Relaxed surfaces of Sc3AgS (Pnma)

Miller indices refer to the conventional cell with roughly a = 8.4 Å, b = 3.6 Å, c = 13.8 Å. A slab's termination, or an adsorbate's site, needn't be the most stable one. Unless it was free, the lattice is the bulk crystal's, which may come from another functional.

A (101) slab (8 Ag, 8 S and 24 Sc atoms), relaxed in r2SCAN:
40
Lattice="3.5742 0 0 0 16.0692 0 0 0 30.688" pbc="T T F"
Ag 2.681 0.619 7.286
Sc 0.894 2.515 8.558
Sc 0.894 15.338 9.084
Sc 0.894 6.081 9.63
S 2.681 7.906 9.897
Ag 2.681 4.014 10.162
S 2.681 14.596 10.771
Sc 2.681 1.15 10.901
Sc 0.894 9.344 11.072
Sc 2.681 12.162 11.659
Sc 2.681 6.602 12.249
Sc 0.894 3.811 12.441
S 0.894 1.3 12.684
Sc 0.894 14.846 12.677
S 0.894 8.079 13.262
Ag 0.894 11.925 13.755
Sc 2.681 9.708 13.981
Sc 2.681 1.04 14.453
Ag 2.681 4.668 14.551
Sc 2.681 13.667 15.243
Sc 0.894 6.775 15.445
Ag 0.894 15.775 16.137
Sc 0.894 3.333 16.235
Sc 0.894 10.735 16.707
Ag 2.681 8.517 16.933
S 2.681 12.364 17.426
S 2.681 3.073 18.004
Sc 2.681 5.596 18.011
Sc 2.681 0.562 18.247
Sc 0.894 13.84 18.439
Sc 0.894 8.28 19.029
Sc 2.681 11.098 19.616
Sc 0.894 3.223 19.788
S 0.894 5.846 19.917
Ag 0.894 0.359 20.526
S 0.894 12.537 20.791
Sc 2.681 14.361 21.058
Sc 2.681 5.105 21.604
Sc 2.681 1.858 22.131
Ag 0.894 3.754 23.402

A (101) slab (8 Ag, 8 S and 24 Sc atoms), relaxed in r2SCAN:
40
Lattice="3.5742 0 0 0 16.0692 0 0 0 27.9565" pbc="T T F"
S 0.894 12.86 7.453
Sc 2.681 2.074 7.653
S 0.894 3.814 7.924
Sc 0.894 10.403 7.926
Sc 0.894 15.294 8.015
Ag 0.894 7.632 9.024
Sc 2.681 5.19 9.074
Sc 2.681 12.706 9.339
Ag 2.681 0.249 9.904
Sc 0.894 2.598 10.362
Sc 2.681 9.51 10.356
Ag 0.894 11.583 11.275
Sc 0.894 14.697 11.463
Sc 0.894 6.274 11.697
Ag 2.681 4.114 12.107
S 2.681 7.964 12.375
Sc 2.681 1.16 12.901
S 2.681 14.708 13.26
Sc 0.894 9.45 13.427
Sc 2.681 12.205 13.573
Sc 0.894 3.864 14.383
Sc 2.681 6.619 14.529
S 0.894 1.361 14.696
Sc 0.894 14.909 15.055
S 0.894 8.105 15.581
Ag 0.894 11.956 15.849
Sc 2.681 9.795 16.26
Sc 2.681 1.372 16.494
Ag 2.681 4.486 16.682
Sc 0.894 6.56 17.6
Sc 2.681 13.471 17.594
Ag 0.894 15.82 18.053
Sc 0.894 3.363 18.617
Ag 2.681 8.437 18.932
Sc 0.894 10.879 18.883
Sc 2.681 0.775 19.942
Sc 2.681 5.666 20.031
S 2.681 12.255 20.033
Sc 0.894 13.995 20.303
S 2.681 3.209 20.503

A (103) slab (12 Ag, 12 S and 36 Sc atoms), relaxed in r2SCAN:
60
Lattice="3.5742 0 0 0 28.6423 0 0 0 26.4687" pbc="T T F"
Sc 2.681 0.417 7.671
S 2.681 13.466 7.796
Sc 0.894 26.088 7.765
Sc 0.894 3.885 8.116
Sc 0.894 15.28 8.195
Sc 0.894 11.687 8.468
Ag 0.894 18.453 8.838
Sc 0.894 7.822 9.026
S 0.894 1.583 9.076
Ag 0.894 23.281 9.148
S 2.681 27.062 9.162
Ag 2.681 5.607 9.348
Sc 2.681 20.732 9.487
Ag 2.681 10.037 9.812
Sc 2.681 16.949 10.424
Sc 2.681 13.425 10.472
Sc 0.894 28.148 10.544
S 0.894 15.181 10.657
Sc 2.681 25.05 10.682
Sc 2.681 2.317 10.789
Sc 0.894 5.102 11.472
Sc 2.681 7.933 11.789
Sc 0.894 11.089 11.928
Sc 0.894 22.546 11.947
S 2.681 20.747 11.97
Sc 0.894 18.997 12.361
Ag 0.894 26.053 12.738
Ag 0.894 1.953 12.954
S 2.681 5.773 13.159
Sc 0.894 15.044 13.151
S 0.894 8.948 13.31
Sc 2.681 28.319 13.317
Ag 2.681 12.768 13.515
Ag 2.681 17.309 13.731
Sc 2.681 24.365 14.107
Sc 2.681 3.631 14.541
Sc 2.681 20.817 14.522
S 0.894 22.615 14.499
Sc 0.894 6.787 14.68
Sc 2.681 9.619 14.996
Sc 0.894 12.403 15.68
Sc 0.894 18.313 15.787
S 2.681 28.181 15.811
Sc 2.681 15.214 15.924
Sc 0.894 1.295 15.997
Sc 0.894 26.414 16.045
Ag 0.894 4.683 16.656
Sc 0.894 22.63 16.981
Ag 0.894 9.113 17.121
S 0.894 16.301 17.307
Ag 2.681 20.081 17.321
Sc 2.681 6.898 17.442
S 2.681 13.137 17.392
Ag 2.681 24.91 17.631
Sc 2.681 3.034 18.001
Sc 2.681 28.082 18.273
Sc 2.681 10.836 18.353
S 0.894 1.254 18.673
Sc 2.681 17.275 18.704
Sc 0.894 14.304 18.798

A (001) slab (4 Ag, 4 S and 12 Sc atoms), relaxed in r2SCAN with the first 8 atoms held:
20
Lattice="3.5742 0 0 0 8.3827 0 0 0 27.5818" pbc="T T F"
Sc 0.894 5.552 11.304
Sc 2.681 2.831 12.254
S 2.681 6.938 12.484
Sc 0.894 0.185 13.277
Ag 0.894 3.517 14.305
Sc 2.681 5.807 14.74
Sc 2.681 1.616 15.674
Ag 0.894 7.709 16.109
Ag 2.681 0.397 7.581
Sc 0.894 6.403 8.076
Sc 0.894 2.561 8.835
Ag 2.681 4.677 9.321
Sc 2.681 8.157 10.238
S 0.894 1.424 11.059
Sc 0.894 4.39 17.164
S 2.681 2.761 17.886
Sc 2.681 6.924 18.122
Sc 0.894 1.351 18.926
S 0.894 5.666 19.514
Sc 2.681 3.925 20.036

A (102) slab (8 Ag, 8 S and 24 Sc atoms), relaxed in r2SCAN with the first 14 atoms held:
40
Lattice="3.5742 0 0 0 21.6571 0 0 0 25.6645" pbc="T T F"
Sc 2.681 1.891 10.886
Ag 2.681 9.752 11.108
Ag 0.894 18.395 11.651
Sc 0.894 4.598 11.873
Sc 2.681 12.982 12.422
Sc 2.681 7.294 12.756
S 0.894 14.746 12.84
Sc 2.681 16.565 12.804
Sc 2.681 20.443 12.764
Ag 0.894 1.124 12.908
Sc 0.894 10.357 13.372
S 2.681 4.925 13.664
S 0.894 8.054 14.402
Sc 2.681 2.621 14.694
Sc 2.681 0.918 7.572
S 2.681 20.116 8.158
Sc 0.894 3.844 8.366
S 0.894 1.513 9.156
Sc 2.681 17.989 9.562
S 2.681 13.387 9.751
Ag 2.681 5.438 9.875
Sc 0.894 20.809 9.908
Sc 0.894 7.698 10.024
Sc 0.894 11.579 10.106
Sc 0.894 15.134 10.329
Ag 2.681 11.935 15.201
Sc 0.894 18.141 15.158
S 2.681 19.94 15.205
Sc 0.894 5.682 15.319
Sc 0.894 14.329 15.315
Sc 0.894 0.001 15.691
Sc 2.681 8.387 16.168
Ag 2.681 16.433 16.514
Ag 0.894 3.291 16.947
Sc 0.894 10.997 17.04
Sc 2.681 19.462 17.621
Sc 2.681 1.386 17.968
Sc 2.681 5.388 17.987
Ag 0.894 7.818 18.221
S 0.894 21.183 18.325

A (111) slab (16 Ag, 16 S and 48 Sc atoms), relaxed in r2SCAN:
80
Lattice="9.1129 0 0 1.4019 14.0982 0 0 0 27.3493" pbc="T T F"
Sc 9.735 7.503 7.831
Sc 4.369 1.035 7.906
Ag 7.726 12.299 7.898
Sc 6.642 5.971 8.087
S 3.614 13.892 8.14
Sc 3.26 4.468 8.327
S 7.49 8.303 8.5
Sc 1.175 2.054 8.652
S 4.264 6.723 8.703
Sc 4.975 11.859 8.756
Ag 9.58 4.92 8.861
Ag 2.439 9.967 8.969
S 8.033 0.976 9.064
Sc 1.56 12.831 9.23
Sc 7.165 3.281 9.687
Sc 8.648 10.17 9.824
Sc 5.411 8.651 9.909
Ag 4.36 2.641 10.077
Sc 7.502 13.778 10.167
Sc 2.347 7.488 10.331
Sc 8.231 6.689 10.62
Sc 2.914 0.324 10.775
Sc 5.118 5.43 10.907
Ag 6.259 11.367 11.121
Sc 1.857 3.79 11.228
Sc 3.426 10.838 11.526
Sc 8.928 1.264 11.597
S 2.328 13.099 11.61
S 6.223 7.434 11.971
Ag 8.201 4.194 12.084
Ag 0.979 9.205 12.099
S 2.933 5.872 12.177
Sc 9.281 12.093 12.396
S 6.775 0.273 12.534
Sc 5.731 2.56 12.649
Sc 7.295 9.466 12.961
Sc 4.037 7.97 13.094
Ag 2.905 1.87 13.223
Sc 6.154 13.051 13.36
Sc 0.911 6.716 13.498
Sc 6.8 5.849 13.851
Sc 2.959 13.612 13.989
Ag 4.806 10.695 14.126
Sc 3.674 4.594 14.256
Sc 0.416 3.099 14.388
Sc 1.98 10.005 14.701
S 10.049 12.292 14.816
Sc 7.543 0.472 14.954
Ag 6.732 3.36 15.25
S 4.778 6.693 15.172
Ag 8.623 8.371 15.266
S 1.488 5.131 15.378
S 6.785 13.564 15.74
Sc 4.285 1.727 15.823
Sc 7.896 11.301 15.752
Sc 5.854 8.774 16.122
Ag 1.452 1.197 16.229
Sc 2.593 7.135 16.442
Sc 4.797 12.24 16.574
Sc 8.593 5.876 16.729
Sc 5.364 5.077 17.018
Sc 1.611 12.885 17.182
Ag 3.351 9.924 17.272
Sc 2.3 3.914 17.44
Sc 8.176 2.395 17.525
Sc 9.659 9.284 17.662
Sc 7.553 13.832 18.119
S 8.791 11.589 18.285
Ag 5.272 2.598 18.381
Ag 7.244 7.644 18.488
Sc 2.736 0.705 18.594
S 3.447 5.841 18.646
Sc 6.536 10.51 18.697
S 9.334 4.262 18.85
Sc 4.451 8.097 19.022
S 5.499 12.771 19.209
Sc 1.069 6.593 19.262
Sc 3.342 11.529 19.443
Ag 9.098 0.266 19.451
Sc 7.089 5.062 19.518

A (203) slab (16 Ag, 16 S and 48 Sc atoms), relaxed in r2SCAN with the first 36 atoms held:
80
Lattice="3.5742 0 0 0 37.2053 0 0 0 26.587" pbc="T T F"
Sc 0.894 23.214 11.015
Sc 2.681 6.656 11.081
Ag 0.894 12.123 11.09
Sc 2.681 17.333 11.068
S 2.681 35.709 11.16
Sc 0.894 27.057 11.528
Sc 0.894 3.923 11.646
S 0.894 8.342 11.746
S 2.681 28.863 11.752
Sc 2.681 33.283 11.852
Sc 2.681 10.148 11.97
S 0.894 1.496 12.338
Sc 0.894 19.872 12.431
Ag 2.681 25.082 12.408
Sc 0.894 30.549 12.417
Sc 2.681 13.991 12.483
Sc 0.894 36.227 12.898
Ag 0.894 16.286 12.959
Ag 2.681 5.15 13.628
Sc 2.681 22.414 13.689
Sc 0.894 7.444 14.104
Sc 2.681 1.564 14.156
S 2.681 19.94 14.249
Sc 2.681 28.092 14.17
Ag 0.894 33.559 14.179
Sc 0.894 11.287 14.617
Sc 0.894 25.358 14.735
S 2.681 13.093 14.841
S 0.894 29.778 14.835
Sc 2.681 17.513 14.941
Sc 2.681 31.584 15.059
S 0.894 22.932 15.427
Sc 0.894 4.103 15.519
Ag 2.681 9.312 15.497
Sc 0.894 14.78 15.506
Sc 2.681 35.427 15.572
Ag 2.681 36.49 7.416
Sc 2.681 16.743 7.642
S 2.681 14.249 7.864
Sc 0.894 1.628 7.972
Sc 2.681 33.341 7.993
Sc 2.681 22.248 8.135
S 0.894 23.998 8.303
S 2.681 7.371 8.489
Sc 0.894 5.528 8.615
Ag 0.894 27.826 8.68
Sc 0.894 19.566 8.902
Sc 2.681 11.954 8.95
Sc 2.681 25.487 9.216
Ag 2.681 3.52 9.331
Sc 0.894 9.034 9.298
S 0.894 17.14 9.277
Sc 0.894 35.648 9.372
Sc 2.681 30.026 9.503
Sc 0.894 14.705 9.696
Ag 0.894 32.214 9.77
Sc 2.681 0.977 10.602
Ag 2.681 20.944 10.63
Ag 0.894 0.492 15.957
Sc 0.894 20.459 15.985
Ag 2.681 26.427 16.817
Sc 2.681 6.731 16.891
Sc 0.894 28.615 17.084
Sc 2.681 22.993 17.215
S 2.681 4.296 17.31
Sc 2.681 12.401 17.289
Ag 0.894 17.915 17.256
Sc 0.894 33.154 17.371
Sc 0.894 9.482 17.637
Sc 2.681 1.87 17.685
Ag 2.681 30.815 17.907
Sc 2.681 15.908 17.972
S 0.894 14.065 18.098
S 2.681 34.643 18.284
Sc 0.894 36.393 18.452
Sc 2.681 19.808 18.615
Sc 0.894 25.3 18.594
S 0.894 7.187 18.723
Sc 0.894 4.693 18.945
Ag 0.894 22.151 19.171

A (201) slab (12 Ag, 12 S and 36 Sc atoms), relaxed in r2SCAN:
60
Lattice="3.5742 0 0 0 28.6717 0 0 0 26.4027" pbc="T T F"
Sc 2.681 3.246 7.625
S 2.681 12.005 7.904
Sc 2.681 27.084 7.993
S 0.894 4.886 8.143
Sc 2.681 9.565 8.466
Sc 2.681 14.402 8.612
Sc 2.681 23.554 8.616
Ag 2.681 17.238 8.726
Sc 0.894 19.38 8.837
Ag 2.681 1.067 9.224
S 2.681 21.13 9.435
Ag 0.894 25.391 9.355
Sc 2.681 6.092 9.49
Sc 0.894 11.752 9.812
Ag 0.894 8.379 10.11
Sc 0.894 3.265 10.306
S 0.894 14.204 10.304
Sc 0.894 28.014 10.49
Sc 0.894 16.662 10.879
Sc 0.894 22.353 10.953
Sc 2.681 19.402 11.459
Sc 2.681 24.983 11.77
Sc 2.681 9.92 11.895
Sc 2.681 13.601 12.015
S 2.681 27.499 12.198
Sc 2.681 1.378 12.447
Ag 2.681 4.383 12.381
Sc 0.894 6.566 12.47
S 0.894 20.634 12.808
Ag 2.681 16.876 13.147
Ag 0.894 11.796 13.256
S 2.681 8.038 13.595
Sc 2.681 22.106 13.933
Ag 0.894 24.289 14.021
Sc 0.894 27.293 13.956
S 0.894 1.172 14.205
Sc 0.894 15.071 14.388
Sc 0.894 18.752 14.507
Sc 0.894 3.688 14.633
Sc 0.894 9.27 14.944
Sc 2.681 6.318 15.449
Sc 2.681 12.01 15.524
Sc 2.681 0.657 15.912
S 2.681 14.468 16.098
Sc 2.681 25.407 16.097
Ag 2.681 20.292 16.293
Sc 2.681 16.92 16.591
Sc 0.894 22.58 16.912
Ag 2.681 3.281 17.048
S 0.894 7.542 16.967
Ag 0.894 27.604 17.179
Sc 2.681 9.291 17.566
Ag 0.894 11.434 17.677
Sc 0.894 5.117 17.787
Sc 0.894 14.269 17.791
Sc 0.894 19.107 17.937
S 2.681 23.785 18.26
Sc 0.894 1.588 18.409
S 0.894 16.667 18.499
Sc 0.894 25.426 18.778

A (110) slab (16 Ag, 16 S and 48 Sc atoms), relaxed in r2SCAN:
80
Lattice="9.1129 0 0 0 13.7095 0 0 0 28.4279" pbc="T T F"
S 8.168 0.573 7.718
Sc 7.158 2.877 7.791
Sc 8.229 6.612 8.174
Ag 4.431 2.452 8.47
Sc 0.065 12.104 8.504
Sc 5.108 5.311 8.715
S 6.052 7.662 8.734
Ag 0.828 9.313 8.824
Sc 6.215 13.287 9.074
Sc 1.897 3.87 9.297
S 2.793 6.221 9.303
Sc 3.063 0.318 9.719
Sc 7.257 9.694 9.691
Ag 8.24 4.406 9.767
Sc 3.952 8.38 10.001
Sc 8.927 1.428 10.115
Ag 4.761 11.244 10.386
S 0.985 12.977 10.624
Sc 0.866 7.247 10.703
Sc 5.788 2.985 10.805
Sc 6.791 6.487 11.142
S 6.777 0.694 11.226
Sc 1.987 10.76 11.222
Ag 2.921 2.461 11.473
Sc 7.926 12.191 11.643
Sc 3.674 5.367 11.712
Ag 8.656 9.326 12.126
S 4.785 7.57 12.249
Sc 4.768 13.278 12.306
Sc 0.445 3.873 12.351
Sc 5.805 9.813 12.738
Sc 1.561 0.367 12.826
S 1.515 6.098 12.849
Ag 6.775 4.414 13.167
Sc 2.618 8.339 13.274
Sc 7.556 1.499 13.471
Ag 3.411 11.224 13.709
Sc 4.293 2.957 14.018
Sc 8.621 7.208 13.969
S 8.665 12.98 13.955
Sc 0.615 10.752 14.409
S 5.356 0.729 14.473
Sc 5.399 6.502 14.459
Ag 1.496 2.485 14.719
Sc 6.464 12.211 14.957
Sc 2.289 5.37 15.153
Ag 7.246 9.296 15.261
S 3.392 7.611 15.579
Sc 3.346 13.343 15.602
Sc 8.215 3.896 15.69
Sc 0.139 0.431 16.121
Sc 4.462 9.837 16.077
S 0.123 6.14 16.179
Ag 5.364 4.384 16.301
Sc 1.233 8.343 16.716
Sc 6.095 1.519 16.785
Ag 1.987 11.249 16.955
Sc 2.921 2.95 17.206
S 7.243 13.015 17.202
Sc 7.229 7.222 17.286
Sc 8.233 10.724 17.623
Sc 4.041 6.462 17.725
S 3.922 0.733 17.804
Ag 0.147 2.465 18.042
Sc 5.094 12.281 18.313
Sc 0.956 5.33 18.427
Sc 6.764 4.016 18.737
Ag 5.781 9.303 18.661
Sc 1.844 13.392 18.708
S 2.114 7.489 19.124
Sc 3.011 9.84 19.131
Sc 7.806 0.422 19.354
Ag 4.08 4.396 19.604
S 7.968 6.047 19.694
Sc 8.912 8.399 19.713
Sc 4.843 1.605 19.924
Ag 0.476 11.257 19.958
Sc 5.791 7.097 20.254
Sc 6.862 10.833 20.637
S 5.852 13.136 20.71
